Relaxed point defects in Cu2CdSiTe4 (I-42m)

Each is one defect in a periodic cell, named by the atoms that it adds and removes. Nearby atoms may have rearranged, and its site needn't be the most stable one. Unless it was free, the lattice is the bulk crystal's, which may come from another functional.

One Te vacancy (Cd6Cu12Si6Te23, charge +2), relaxed in r2SCAN:
47
Lattice="3.0737 -9.2211 -5.9275 3.0737 9.2211 -5.9275 9.2211 -3.0737 5.9275" pbc="T T T"
Cu 6.155 -3.061 -8.877
Te 7.547 -4.737 -7.542
Te 10.848 -1.47 -7.521
Te 4.74 -1.414 -7.52
Te 4.702 4.708 -7.516
Si 6.145 -6.166 -5.97
Cd 9.202 -3.136 -5.927
Si 5.863 -0.278 -5.62
Te 4.817 -4.689 -4.363
Te 13.701 -1.443 -4.389
Te 4.704 7.557 -4.379
Te 7.599 -7.463 -4.328
Te 10.938 -4.695 -4.338
Te 7.584 -1.431 -4.272
Te 10.854 1.335 -4.335
Te 4.706 1.426 -4.264
Te 7.475 4.702 -4.328
Cu 6.543 -9.495 -3.409
Cu 2.783 -5.741 -3.433
Cu 9.308 -6.105 -2.973
Cu 12.271 3.03 -2.99
Cu 9.186 6.109 -3.003
Cu 6.155 -3.08 -2.878
Cu 12.321 -3.051 -2.925
Cu 3.016 -0.025 -2.931
Cu 9.212 -0.009 -2.876
Cu 6.146 3.04 -2.877
Te 10.603 -7.846 -1.635
Te 7.893 -4.45 -1.635
Te 4.484 -1.651 -1.582
Te 10.674 -1.648 -1.577
Te 1.635 1.667 -1.621
Te 7.813 1.655 -1.557
Te 10.62 4.461 -1.645
Si 9.198 -9.247 -0.05
Cd 12.22 -6.227 0.016
Si 3.055 -3.08 -0.036
Si 9.253 -3.034 0.01
Cd 6.144 0.006 0.041
Cd 12.251 0.024 0.035
Si 9.24 3.086 0.003
Cd 6.503 -5.785 0.337
Te 10.622 -4.505 1.587
Te 7.803 -1.682 1.6
Te 10.624 1.686 1.625
Cu 9.208 -0.005 2.94
Cd 9.203 -3.094 5.853

One Te vacancy (Cd6Cu12Si6Te23, charge -2), relaxed in r2SCAN:
47
Lattice="3.0737 -9.2211 -5.9275 3.0737 9.2211 -5.9275 9.2211 -3.0737 5.9275" pbc="T T T"
Cu 6.165 -2.986 -8.818
Cd 7.641 1.504 -7.794
Te 7.626 -4.679 -7.525
Te 10.844 -1.355 -7.507
Te 4.788 4.688 -7.49
Te 4.818 -1.314 -7.404
Si 6.192 -6.063 -5.931
Si 12.253 0.073 -5.858
Cd 9.205 -3.002 -5.83
Si 6.352 0.15 -5.819
Cd 3.134 3.04 -5.832
Si 6.193 6.102 -5.831
Te 10.765 1.514 -4.472
Te 7.663 4.627 -4.467
Te 7.701 -7.425 -4.382
Te 4.846 -4.574 -4.354
Te 10.932 -4.662 -4.268
Te 13.745 -1.357 -4.302
Te 4.756 7.621 -4.317
Te 7.577 -1.447 -4.156
Te 4.741 1.393 -4.199
Cu 6.339 -9.171 -3.182
Cu 3.118 -5.954 -3.178
Cu 9.309 0.027 -2.967
Cu 12.275 2.966 -2.961
Cu 6.211 3.124 -2.967
Cu 9.136 6.136 -2.97
Cu 12.365 -3.019 -2.861
Cu 3.068 -0.027 -2.879
Cu 9.242 -6.001 -2.835
Cu 6.284 -3.133 -2.728
Te 10.643 -7.788 -1.558
Te 1.685 1.708 -1.557
Te 7.872 1.692 -1.584
Te 10.65 4.497 -1.6
Te 4.494 -1.686 -1.524
Te 10.656 -1.637 -1.515
Te 7.737 -4.637 -1.29
Cd 12.286 -12.254 0.015
Cd 12.3 -6.051 -0.02
Si 9.209 -3.105 0.027
Cd 6.214 0.001 -0.012
Si 9.24 3.123 0.043
Te 7.824 -1.655 1.647
Te 10.677 1.719 1.632
Te 10.62 -4.495 1.672
Cu 9.243 0.04 2.991

One Te vacancy (Cd6Cu12Si6Te23, charge +1, atomic moments summing to 0.6 μB), relaxed in r2SCAN:
47
Lattice="3.0737 -9.2211 -5.9275 3.0737 9.2211 -5.9275 9.2211 -3.0737 5.9275" pbc="T T T"
Cu 6.104 -3.049 -8.843
Te 7.544 -4.73 -7.531
Te 10.841 -1.479 -7.499
Te 4.767 -1.376 -7.47
Te 4.684 4.697 -7.497
Si 6.14 -6.16 -5.968
Si 6.117 6.14 -5.955
Cd 9.149 -3.099 -5.861
Si 6.222 0.077 -5.923
Cd 3.068 3.035 -5.827
Te 13.679 -1.45 -4.373
Te 4.688 7.541 -4.354
Te 7.594 -7.482 -4.332
Te 4.803 -4.707 -4.347
Te 10.922 -4.705 -4.344
Te 7.526 -1.423 -4.293
Te 10.848 1.319 -4.327
Te 4.716 1.36 -4.288
Te 7.462 4.698 -4.319
Cu 6.534 -9.51 -3.389
Cu 2.773 -5.761 -3.409
Cu 9.295 -6.111 -2.966
Cu 12.253 3.019 -2.976
Cu 9.177 6.101 -2.992
Cu 6.149 -3.075 -2.888
Cu 12.326 -3.091 -2.906
Cu 9.188 -0.064 -2.917
Cu 3.017 -0.037 -2.943
Cu 6.095 3.013 -2.918
Te 10.624 -7.822 -1.611
Te 7.876 -4.453 -1.624
Te 4.472 -1.664 -1.586
Te 10.678 -1.65 -1.567
Te 7.811 1.647 -1.596
Te 1.635 1.654 -1.615
Te 10.612 4.457 -1.623
Si 9.204 -9.241 -0.05
Cd 12.288 -6.159 -0.009
Si 9.257 -3.039 0.012
Cd 6.15 0.005 0.012
Si 9.215 3.061 0.004
Cd 6.487 -5.803 0.342
Te 10.606 -4.522 1.596
Te 7.792 -1.686 1.601
Te 10.621 1.673 1.616
Cu 9.206 -0.007 2.948
Cd 9.198 -3.094 5.877

One Te vacancy (Cd6Cu12Si6Te23, charge -1, atomic moments summing to 0.6 μB), relaxed in r2SCAN:
47
Lattice="3.0737 -9.2211 -5.9275 3.0737 9.2211 -5.9275 9.2211 -3.0737 5.9275" pbc="T T T"
Cu 6.175 -3.003 -8.816
Cd 7.592 1.435 -7.79
Te 7.632 -4.696 -7.522
Te 10.867 -1.384 -7.483
Te 4.769 4.722 -7.473
Te 4.774 -1.375 -7.407
Cd 3.076 -9.19 -5.931
Si 6.197 -6.086 -5.927
Cd 3.048 -3.033 -5.874
Si 6.265 0.076 -5.856
Si 12.255 0.078 -5.853
Cd 9.216 -3.033 -5.83
Cd 3.114 3.061 -5.835
Si 6.216 6.122 -5.837
Te 10.77 1.534 -4.489
Te 7.679 4.638 -4.481
Te 7.686 -7.419 -4.329
Te 10.933 -4.676 -4.254
Te 4.856 -4.627 -4.302
Te 13.74 -1.384 -4.308
Te 4.751 7.623 -4.306
Te 7.59 -1.398 -4.197
Te 4.775 1.413 -4.239
Cu 6.388 -9.228 -3.181
Cu 3.05 -5.935 -3.163
Cu 9.328 0.06 -2.965
Cu 12.267 2.979 -2.974
Cu 6.235 3.139 -2.98
Cu 9.149 6.132 -2.988
Cu 12.36 -3.024 -2.86
Cu 3.085 -0.002 -2.9
Cu 9.26 -6.006 -2.809
Cu 6.272 -3.079 -2.762
Te 1.693 1.708 -1.567
Te 7.866 1.702 -1.573
Te 10.65 4.502 -1.6
Te 10.648 -7.8 -1.548
Te 4.504 -1.645 -1.526
Te 10.665 -1.62 -1.529
Te 7.742 -4.583 -1.336
Si 9.216 -3.077 0.018
Cd 6.22 0.02 0.015
Si 9.248 3.127 0.045
Te 7.833 -1.646 1.647
Te 10.673 1.72 1.641
Te 10.62 -4.468 1.671
Cu 9.245 0.041 2.994

One Si vacancy (Cd6Cu12Si5Te24, charge -4), loosely relaxed in r2SCAN:
47
Lattice="3.0737 -9.2211 -5.9275 3.0737 9.2211 -5.9275 9.2211 -3.0737 5.9275" pbc="T T T"
Cd 6.127 0.011 -11.765
Cu 6.04 -3.03 -8.834
Te 7.542 -4.705 -7.512
Te 10.85 -1.42 -7.518
Te 4.83 -1.296 -7.46
Te 7.488 1.334 -7.481
Te 4.742 4.719 -7.508
Cd 3.193 -2.961 -6.107
Cd 9.12 2.961 -6.067
Si 6.129 -6.093 -5.929
Si 12.276 -0.012 -5.918
Cd 9.083 -2.994 -5.772
Cd 3.165 2.981 -5.763
Te 7.573 -7.555 -4.393
Te 10.868 -4.728 -4.372
Te 7.487 -1.33 -4.383
Te 4.804 1.344 -4.388
Te 4.737 -4.68 -4.346
Te 13.684 -1.385 -4.27
Te 10.864 1.398 -4.327
Te 7.547 4.714 -4.34
Te 4.738 7.549 -4.289
Cu 9.222 -6.153 -2.975
Cu 6.284 -3.056 -2.987
Cu 9.203 -0.127 -2.989
Cu 3.116 0.096 -2.99
Cu 6.034 3.043 -2.992
Cu 9.203 6.15 -2.969
Cu 6.117 -9.133 -2.939
Cu 3.18 -6.168 -2.931
Cu 12.324 -3.163 -2.914
Te 7.827 1.67 -1.693
Te 10.632 -7.812 -1.577
Te 4.49 -1.688 -1.647
Te 10.68 -1.668 -1.554
Te 1.631 1.656 -1.555
Te 10.642 4.483 -1.582
Te 7.826 -4.523 -1.538
Cd 6.148 0.025 -0.106
Si 3.077 -3.057 0.002
Si 9.263 -3.084 -0.004
Si 9.182 3.053 -0.012
Te 10.665 -4.481 1.602
Te 7.795 -1.655 1.555
Te 10.624 1.667 1.563
Cu 9.246 -6.157 2.954
Cu 9.219 -0.001 2.955

One Si vacancy (Cd6Cu12Si5Te24, charge -3, atomic moments summing to 0.7 μB), loosely relaxed in r2SCAN:
47
Lattice="3.0737 -9.2211 -5.9275 3.0737 9.2211 -5.9275 9.2211 -3.0737 5.9275" pbc="T T T"
Cd 6.135 0.012 -11.771
Cu 6.027 -3.028 -8.844
Te 7.533 -4.698 -7.526
Te 10.843 -1.407 -7.529
Te 4.754 4.704 -7.513
Te 4.813 -1.31 -7.444
Te 7.474 1.325 -7.441
Cd 3.174 -2.98 -6.101
Cd 9.124 2.971 -6.077
Si 6.135 -6.108 -5.932
Si 12.283 -0.015 -5.922
Si 6.139 6.155 -5.908
Cd 9.08 -2.97 -5.815
Cd 3.184 2.965 -5.804
Te 7.573 -7.558 -4.388
Te 4.733 -4.692 -4.357
Te 10.858 -4.721 -4.377
Te 13.694 -1.387 -4.274
Te 7.479 -1.318 -4.332
Te 4.822 1.335 -4.34
Te 10.875 1.41 -4.343
Te 7.551 4.71 -4.338
Te 4.734 7.554 -4.282
Cu 9.221 -6.148 -2.978
Cu 6.247 -3.054 -2.987
Cu 9.219 -0.093 -2.991
Cu 3.11 0.085 -2.986
Cu 6.055 3.049 -2.97
Cu 9.202 6.15 -2.966
Cu 6.102 -9.111 -2.933
Cu 3.195 -6.181 -2.931
Cu 12.331 -3.17 -2.934
Te 7.837 1.677 -1.656
Te 10.629 -7.814 -1.588
Te 7.817 -4.511 -1.563
Te 4.47 -1.691 -1.626
Te 10.683 -1.677 -1.578
Te 1.633 1.656 -1.569
Te 10.656 4.49 -1.586
Cd 6.145 0.017 -0.093
Si 9.253 -3.084 -0.006
Si 9.204 3.07 -0.011
Te 10.663 -4.488 1.592
Te 7.795 -1.656 1.557
Te 10.636 1.654 1.557
Cu 9.255 -6.163 2.958
Cu 9.218 0.001 2.953

One interstitial Te atom (Cd6Cu12Si6Te25, charge -2, atomic moments summing to 1.3 μB), loosely relaxed in r2SCAN:
49
Lattice="3.0737 -9.2211 -5.9275 3.0737 9.2211 -5.9275 9.2211 -3.0737 5.9275" pbc="T T T"
Cu 9.229 0.016 -8.775
Cu 6.43 -2.934 -8.619
Te 4.745 -1.391 -7.507
Te 7.517 1.454 -7.475
Te 4.794 4.87 -7.538
Te 10.804 -1.482 -7.391
Te 7.631 -4.695 -7.287
Si 6.098 -6.164 -5.874
Si 12.26 -0.005 -5.906
Si 6.02 0.096 -5.92
Cd 9.192 3.081 -5.862
Cd 9.368 -3.16 -5.549
Cd 3.548 3.776 -5.295
Te 11.071 -5.114 -4.484
Te 4.687 -4.687 -4.357
Te 7.418 -1.359 -4.428
Te 13.789 -1.375 -4.38
Te 4.495 1.359 -4.366
Te 7.516 -7.555 -4.275
Te 10.871 1.393 -4.316
Te 7.453 4.755 -4.317
Te 4.786 7.627 -4.321
Cu 12.54 -3.314 -3.313
Cu 5.789 3.19 -3.15
Cu 9.184 -6.081 -2.967
Cu 6.145 -3.08 -2.968
Cu 9.061 0.027 -2.969
Cu 3.088 -6.1 -2.932
Cu 2.954 -0.102 -2.898
Cu 9.133 6.106 -2.874
Te 10.309 -2.353 -2.653
Te 7.473 1.771 -1.857
Te 10.549 -7.813 -1.58
Te 4.563 -1.586 -1.586
Te 10.554 4.336 -1.583
Te 7.695 -4.532 -1.531
Te 1.621 1.616 -1.547
Te 10.287 0.033 -0.676
Si 9.234 -2.844 -0.177
Si 9.387 2.477 -0.118
Cd 12.207 -6.1 -0.018
Si 3.142 -2.962 -0.027
Cd 6.209 0.09 0.034
Cd 12.212 6.018 -0.045
Te 10.553 -4.436 1.512
Te 7.679 -1.661 1.706
Te 10.728 1.853 2.147
Cu 9.202 -6.103 2.92
Cu 9.18 -0.024 3.042

One interstitial Te atom (Cd6Cu12Si6Te25, charge -1, atomic moments summing to 0.6 μB), relaxed in r2SCAN:
49
Lattice="3.0737 -9.2211 -5.9275 3.0737 9.2211 -5.9275 9.2211 -3.0737 5.9275" pbc="T T T"
Cu 6.416 -3.082 -8.946
Cu 9.252 0.01 -8.845
Cu 6.133 3.023 -8.833
Te 4.814 -1.519 -7.546
Te 10.88 -1.454 -7.528
Te 7.542 1.361 -7.494
Te 4.829 4.815 -7.53
Te 7.584 -4.788 -7.449
Si 6.116 -6.169 -5.894
Cd 9.214 -3.053 -5.899
Si 6.096 -0.032 -5.921
Si 12.22 -0.027 -5.879
Cd 9.154 2.967 -5.831
Cd 3.777 4.179 -4.936
Te 4.447 1.35 -4.644
Te 10.81 -4.785 -4.471
Te 7.522 -1.437 -4.384
Te 7.491 4.767 -4.369
Te 4.817 7.647 -4.421
Te 7.555 -7.579 -4.33
Te 4.67 -4.769 -4.325
Te 13.682 -1.43 -4.305
Te 10.846 1.345 -4.248
Cu 5.793 3.08 -3.326
Cu 12.4 -3.295 -3.098
Cu 9.206 -6.135 -2.981
Cu 6.156 -3.133 -3.008
Cu 3.039 -0.036 -3.007
Cu 9.23 6.106 -2.988
Cu 9.09 0.001 -2.892
Cu 12.262 3.044 -2.917
Te 10.45 -2.057 -1.921
Te 7.49 1.758 -1.902
Te 4.6 -1.574 -1.678
Te 7.664 -4.637 -1.565
Te 1.667 1.601 -1.579
Te 10.558 4.393 -1.571
Te 10.537 -7.853 -1.546
Te 10.53 0.293 -0.277
Si 3.191 -2.958 -0.122
Si 9.134 2.791 -0.079
Cd 12.256 -6.165 -0.023
Si 9.121 -3.193 -0.047
Cd 6.211 0.082 -0.047
Cd 12.191 6.117 -0.043
Te 10.574 -4.544 1.589
Te 7.797 -1.664 1.582
Te 10.338 2.073 2.168
Cu 9.192 -0.062 3.103

One interstitial Te atom (Cd6Cu12Si6Te25, charge -3, atomic moments summing to 0.7 μB), relaxed in r2SCAN:
49
Lattice="3.0737 -9.2211 -5.9275 3.0737 9.2211 -5.9275 9.2211 -3.0737 5.9275" pbc="T T T"
Cu 9.209 0.018 -8.773
Cu 6.396 -2.951 -8.603
Te 4.71 -1.378 -7.521
Te 7.512 1.463 -7.456
Te 4.794 4.836 -7.504
Te 10.811 -1.464 -7.406
Te 7.647 -4.672 -7.258
Si 6.118 -6.158 -5.861
Si 12.26 0.009 -5.905
Si 5.96 0.123 -5.925
Cd 9.408 -3.109 -5.542
Cd 3.521 3.781 -5.268
Te 11.074 -5.164 -4.538
Te 7.353 -1.334 -4.462
Te 4.694 -4.691 -4.351
Te 13.795 -1.375 -4.394
Te 4.446 1.368 -4.357
Te 7.52 -7.566 -4.268
Te 10.842 1.406 -4.341
Te 7.454 4.739 -4.311
Te 4.76 7.614 -4.302
Cu 12.538 -3.347 -3.385
Cu 5.769 3.199 -3.146
Cu 9.205 -6.098 -2.975
Cu 6.148 -3.077 -2.966
Cu 9.021 0.026 -2.995
Cu 12.261 3.05 -2.961
Cu 3.092 -6.11 -2.934
Te 10.283 -2.332 -2.862
Cu 2.962 -0.134 -2.865
Cu 9.12 6.096 -2.862
Te 7.436 1.755 -1.869
Te 10.569 -7.802 -1.557
Te 10.557 4.341 -1.584
Te 7.776 -4.47 -1.549
Te 4.58 -1.604 -1.548
Te 1.647 1.615 -1.533
Te 10.264 0.076 -0.728
Si 9.377 -2.768 -0.143
Si 9.399 2.456 -0.148
Cd 12.219 6.024 -0.055
Cd 6.17 -6.069 0.003
Cd 12.206 -6.078 0.023
Si 3.135 -2.97 -0.005
Cd 6.248 0.069 0.066
Te 10.56 -4.512 1.608
Te 7.68 -1.681 1.732
Te 10.715 1.83 2.158
Cu 9.177 -0.05 3.072

One interstitial Cd atom (Cd7Cu12Si6Te24, charge +1, atomic moments summing to 0.6 μB), loosely relaxed in r2SCAN:
49
Lattice="3.0737 -9.2211 -5.9275 3.0737 9.2211 -5.9275 9.2211 -3.0737 5.9275" pbc="T T T"
Cu 6.373 -2.982 -8.726
Te 4.71 4.752 -7.558
Te 7.642 -4.758 -7.454
Te 4.769 -1.426 -7.506
Te 10.83 -1.372 -7.52
Te 7.543 1.416 -7.532
Si 6.151 -6.156 -5.933
Cd 9.242 -3.035 -5.873
Si 6.176 -0.005 -5.921
Cd 9.209 3.023 -5.912
Cd 3.19 3.104 -5.879
Si 6.112 6.147 -5.94
Te 13.745 -1.363 -4.358
Te 7.536 4.732 -4.373
Te 4.752 7.606 -4.365
Te 7.568 -7.542 -4.323
Te 4.747 -4.744 -4.35
Te 10.859 -4.648 -4.269
Te 7.557 -1.407 -4.31
Te 4.69 1.323 -4.342
Te 10.868 1.388 -4.309
Cu 5.985 3.136 -3.155
Cu 12.466 -3.116 -3.072
Cu 6.137 -9.179 -2.983
Cu 3.083 -6.12 -2.955
Cu 9.238 -6.138 -2.96
Cu 6.166 -3.102 -2.986
Cu 3.034 -0.053 -2.939
Cu 9.209 -0.015 -2.874
Cu 9.067 6.108 -2.868
Te 7.649 1.722 -1.707
Te 10.656 4.564 -1.656
Te 10.632 -7.843 -1.645
Te 7.768 -4.543 -1.608
Te 10.699 -1.786 -1.619
Te 4.462 -1.732 -1.641
Te 1.678 1.656 -1.615
Cd 5.995 -0.004 -0.065
Si 9.21 -9.212 -0.008
Cd 12.305 -6.202 -0.049
Si 9.215 -3.204 -0.009
Cd 9.245 0.098 0.014
Si 9.224 3.195 0.016
Te 10.658 -4.551 1.576
Te 7.743 -1.778 1.602
Te 10.808 1.749 1.75
Cu 9.193 -6.141 2.939
Cu 9.247 -0.021 2.881
Cd 9.213 -3.051 5.892

One interstitial Si atom (Cd6Cu12Si7Te24, charge +2), relaxed in r2SCAN:
49
Lattice="3.0737 -9.2211 -5.9275 3.0737 9.2211 -5.9275 9.2211 -3.0737 5.9275" pbc="T T T"
Cu 6.154 -3.036 -9.012
Cu 6.144 3.062 -8.804
Te 7.5 -4.748 -7.638
Te 4.797 -1.388 -7.579
Te 7.646 1.43 -7.509
Te 4.735 4.741 -7.474
Te 10.796 -1.468 -7.212
Si 5.978 -6.07 -6.094
Si 6.182 0.025 -5.956
Cd 3.108 -9.211 -5.9
Cd 3.299 -2.867 -5.769
Cd 8.928 -3.359 -5.691
Si 12.296 0.012 -5.688
Te 7.492 -7.565 -4.583
Te 4.778 1.438 -4.369
Te 4.709 -4.777 -4.326
Te 10.863 -4.822 -4.293
Te 7.547 -1.378 -4.302
Te 7.609 4.846 -4.301
Te 4.815 7.621 -4.317
Te 13.743 -1.444 -4.238
Te 10.88 1.479 -4.23
Si 9.157 -9.301 -3.138
Cu 3.076 0.032 -3.05
Cu 9.194 -6.41 -3.008
Cu 6.183 -3.135 -2.999
Cu 12.276 -3.126 -2.982
Cu 9.245 -0.005 -2.951
Cu 6.19 3.127 -3.03
Cu 6.345 -9.193 -2.912
Cu 12.297 3.11 -2.852
Te 7.853 -4.592 -1.679
Te 4.452 -1.71 -1.711
Te 1.569 1.652 -1.712
Te 7.844 1.72 -1.673
Te 10.67 -1.677 -1.629
Te 10.617 4.575 -1.581
Te 10.672 -7.818 -1.388
Cd 6.149 -0.011 -0.296
Si 9.338 -3.224 -0.142
Si 3.093 -3.038 0.002
Cd 12.273 0.009 0.023
Si 9.221 3.097 -0.026
Cd 6.152 -6.089 0.051
Te 7.823 -1.72 1.354
Te 10.619 -4.52 1.603
Te 10.572 1.669 1.589
Cu 9.033 -0.029 2.895
Cu 6.154 -2.831 3.017

Te in place of one Cu atom (Cd6Cu11Si6Te25, charge +3), relaxed in r2SCAN:
48
Lattice="3.0737 -9.2211 -5.9275 3.0737 9.2211 -5.9275 9.2211 -3.0737 5.9275" pbc="T T T"
Cu 6.16 -3.088 -8.902
Te 6.13 3.088 -8.833
Te 7.583 -4.75 -7.582
Te 4.765 -1.423 -7.561
Te 10.894 -1.459 -7.54
Te 4.432 4.959 -7.355
Te 7.871 1.133 -7.298
Si 6.219 -6.174 -5.987
Cd 9.207 -3.106 -5.961
Si 6.111 -0.079 -5.86
Te 4.957 -4.453 -4.536
Te 13.495 -1.658 -4.494
Te 10.853 -4.755 -4.363
Te 7.588 -7.537 -4.337
Te 7.595 -1.447 -4.312
Te 4.761 1.408 -4.312
Te 10.887 1.38 -4.275
Te 7.536 4.733 -4.332
Te 4.72 7.566 -4.323
Cu 6.26 -9.294 -3.084
Cu 9.237 -6.144 -2.954
Cu 3.08 0.014 -2.959
Cu 6.186 3.059 -2.961
Cu 12.205 -3.172 -2.89
Cu 9.202 -0.015 -2.934
Cu 6.23 -3.023 -2.846
Te 10.628 -7.838 -1.619
Te 7.843 -4.508 -1.571
Te 10.6 -1.681 -1.591
Te 4.479 -1.649 -1.603
Te 1.671 1.69 -1.628
Te 7.817 1.657 -1.599
Te 10.581 4.521 -1.6
Si 9.146 -9.172 -0.053
Cd 12.159 -6.042 -0.102
Cd 0.104 -0.062 -0.114
Si 9.197 -3.057 0.022
Si 3.117 -3.01 0.041
Cd 6.163 0.003 -0.01
Si 9.219 3.059 -0.001
Cd 6.246 -6.062 0.118
Cd 12.171 -0.116 0.124
Te 10.631 -4.439 1.607
Te 7.8 -1.646 1.594
Te 10.614 1.683 1.629
Cu 9.119 -6.031 2.88
Cu 6.142 -3.075 2.897
Cu 9.218 -0.006 2.952

Te in place of one Cu atom (Cd6Cu11Si6Te25, charge +1), loosely relaxed in r2SCAN:
48
Lattice="3.0737 -9.2211 -5.9275 3.0737 9.2211 -5.9275 9.2211 -3.0737 5.9275" pbc="T T T"
Cu 6.126 -3.086 -8.901
Te 7.557 -4.766 -7.58
Te 10.882 -1.529 -7.592
Te 4.688 -1.444 -7.56
Te 4.509 4.897 -7.422
Te 8.017 0.915 -7.138
Si 6.153 -6.197 -6.016
Si 12.179 -0.034 -5.969
Cd 9.21 -3.121 -5.944
Cd 15.197 -2.963 -5.928
Si 6.109 -0.165 -5.864
Si 6.057 6.25 -5.893
Te 4.947 -4.454 -4.572
Te 7.537 -7.544 -4.352
Te 13.616 -1.284 -4.356
Te 4.755 1.381 -4.359
Te 4.596 7.637 -4.372
Te 10.884 -4.758 -4.345
Te 7.614 -1.455 -4.258
Te 10.867 1.44 -4.33
Te 7.446 4.808 -4.305
Cu 6.259 -9.374 -3.149
Cu 12.331 -3.07 -3.061
Cu 9.218 -6.159 -2.988
Cu 3.071 0.006 -2.98
Cu 6.156 3.044 -2.984
Cu 9.257 0.019 -2.944
Cu 6.239 -3.014 -2.847
Te 3.785 -5.889 -2.318
Te 10.551 -7.889 -1.656
Te 10.642 -1.705 -1.652
Te 7.836 -4.521 -1.583
Te 4.446 -1.672 -1.606
Te 1.617 1.63 -1.628
Te 7.791 1.64 -1.611
Te 10.608 4.472 -1.603
Cd 12.096 -6.131 -0.135
Si 9.213 -3.053 -0.031
Cd 12.202 -0.102 0.05
Cd 6.118 -0.006 -0.019
Si 9.199 3.047 -0.014
Cd 6.122 -5.981 0.103
Te 10.627 -4.447 1.571
Te 7.791 -1.671 1.557
Te 10.609 1.646 1.594
Cu 9.154 -6.066 2.873
Cu 6.181 -3.126 2.905
Cu 9.203 -0.023 2.94

Te in place of one Si atom (Cd6Cu12Si5Te25, charge +1, atomic moments summing to 0.7 μB), relaxed in r2SCAN:
48
Lattice="3.0737 -9.2211 -5.9275 3.0737 9.2211 -5.9275 9.2211 -3.0737 5.9275" pbc="T T T"
Cu 6.139 -3.132 -8.994
Te 7.725 1.566 -7.86
Te 4.595 -1.549 -7.79
Te 7.532 -4.673 -7.491
Te 10.868 -1.434 -7.547
Te 4.716 4.708 -7.534
Cd 9.205 3.055 -5.959
Si 6.138 -6.121 -5.928
Cd 15.329 -3.1 -5.909
Cd 9.217 -3.033 -5.899
Te 6.162 0.031 -5.924
Si 12.254 0 -5.946
Cd 3.115 3.082 -5.869
Si 6.135 6.099 -5.927
Te 7.61 -7.523 -4.39
Te 10.86 -4.751 -4.372
Te 4.757 -4.649 -4.378
Te 13.677 -1.391 -4.357
Te 4.744 7.537 -4.361
Te 10.868 1.423 -4.346
Te 7.567 4.707 -4.342
Te 7.713 -1.539 -4.029
Te 4.596 1.544 -4.013
Cu 6.244 -9.247 -3.084
Cu 3.062 -6.062 -3.078
Cu 9.238 -6.15 -2.973
Cu 12.233 -3.059 -3.043
Cu 12.293 3.065 -2.971
Cu 9.215 6.132 -2.98
Cu 9.327 0.009 -2.855
Cu 6.163 3.157 -2.86
Cu 6.155 -3.132 -2.848
Cu 2.986 -0.021 -2.845
Te 10.602 -7.831 -1.609
Te 7.859 -4.517 -1.558
Te 4.467 -1.696 -1.567
Te 1.604 1.687 -1.551
Te 7.823 1.665 -1.587
Te 10.632 4.478 -1.611
Te 10.702 -1.683 -1.527
Cd 12.244 -6.139 -0.054
Si 9.237 -3.076 0.037
Cd 6.17 -0.031 -0.022
Si 9.232 3.081 -0.007
Te 10.647 -4.498 1.614
Te 7.805 -1.673 1.599
Te 10.585 1.619 1.576
Cu 9.188 -0.017 2.974

Cu in place of one Te atom (Cd6Cu13Si6Te23, charge +1), relaxed in r2SCAN:
48
Lattice="3.0737 -9.2211 -5.9275 3.0737 9.2211 -5.9275 9.2211 -3.0737 5.9275" pbc="T T T"
Cu 6.111 -3.084 -8.879
Cu 7.421 1.277 -7.664
Te 7.547 -4.759 -7.539
Te 4.775 -1.41 -7.492
Te 10.818 -1.425 -7.503
Te 4.729 4.674 -7.511
Cd 9.027 2.885 -6.191
Si 6.137 -6.18 -5.96
Si 6.256 0.111 -6.03
Cd 9.165 -3.106 -5.885
Si 12.281 -0.01 -5.92
Te 7.536 -1.375 -4.354
Te 4.762 1.397 -4.377
Te 10.799 1.414 -4.414
Te 7.558 4.665 -4.424
Te 7.562 -7.526 -4.317
Te 4.77 -4.768 -4.316
Te 10.885 -4.732 -4.321
Te 13.691 -1.465 -4.294
Te 4.703 7.561 -4.306
Cu 6.206 -9.225 -3.055
Cu 3.062 -6.112 -3.038
Cu 6.154 -3.06 -2.965
Cu 3.057 -0.008 -3.01
Cu 9.213 -0.002 -2.972
Cu 12.26 3.004 -2.992
Cu 6.137 3.068 -2.988
Cu 9.15 6.093 -2.972
Cu 9.238 -6.125 -2.943
Cu 12.295 -3.122 -2.885
Te 10.62 -7.831 -1.593
Te 7.761 -4.513 -1.61
Te 4.464 -1.652 -1.616
Te 10.587 -1.692 -1.592
Te 1.643 1.639 -1.628
Te 7.785 1.655 -1.602
Te 10.611 4.449 -1.607
Cd 12.284 -6.166 0.018
Si 3.069 -3.075 -0.014
Si 9.174 -3.095 0.012
Cd 12.247 -0.05 0.032
Cd 6.143 -0.018 0.003
Si 9.196 3.058 0.005
Cd 12.271 6.128 -0.029
Te 10.599 -4.517 1.593
Te 7.768 -1.692 1.618
Te 10.612 1.65 1.592
Cu 9.197 -0.014 2.956

Cu in place of one Te atom (Cd6Cu13Si6Te23, charge -1), relaxed in r2SCAN:
48
Lattice="3.0737 -9.2211 -5.9275 3.0737 9.2211 -5.9275 9.2211 -3.0737 5.9275" pbc="T T T"
Cd 6.179 -0.052 -11.77
Cu 6.104 -3.008 -8.903
Te 7.536 -4.729 -7.596
Cu 7.271 1.193 -7.551
Te 4.564 -1.535 -7.467
Te 10.854 -1.404 -7.516
Te 4.77 4.706 -7.439
Si 6.003 0.095 -6.084
Si 6.167 -6.149 -5.967
Cd 9.105 -3.036 -5.928
Si 12.308 -0.061 -5.867
Si 6.185 6.16 -5.808
Te 7.649 4.577 -4.524
Te 7.635 -7.55 -4.429
Te 10.834 -4.715 -4.385
Te 7.443 -1.341 -4.408
Te 10.847 1.411 -4.42
Te 4.799 -4.758 -4.303
Te 4.644 1.375 -4.297
Te 13.737 -1.471 -4.22
Te 4.816 7.673 -4.147
Cu 6.139 3.099 -3.051
Cu 3.088 -6.089 -2.99
Cu 9.227 -6.136 -2.957
Cu 9.196 -0.022 -3.043
Cu 9.118 6.07 -3.019
Cu 12.237 -3.122 -2.925
Cu 6.166 -3.03 -2.945
Cu 3.007 -0.024 -2.916
Cu 12.272 2.987 -2.928
Cu 6.213 -8.865 -2.72
Te 7.814 1.682 -1.669
Te 10.6 -7.866 -1.58
Te 7.817 -4.463 -1.599
Te 4.446 -1.674 -1.582
Te 10.6 -1.648 -1.602
Te 1.609 1.656 -1.567
Te 10.643 4.495 -1.583
Cd 6.287 -6.826 -0.886
Cd 6.205 -0.026 -0.085
Si 9.215 -3.089 0.005
Cd 12.259 -0.032 0.041
Si 9.187 3.086 -0.026
Cd 12.215 -6.255 0.074
Te 10.586 -4.522 1.63
Te 7.781 -1.689 1.598
Te 10.604 1.692 1.577
Cu 9.208 -0.003 2.94
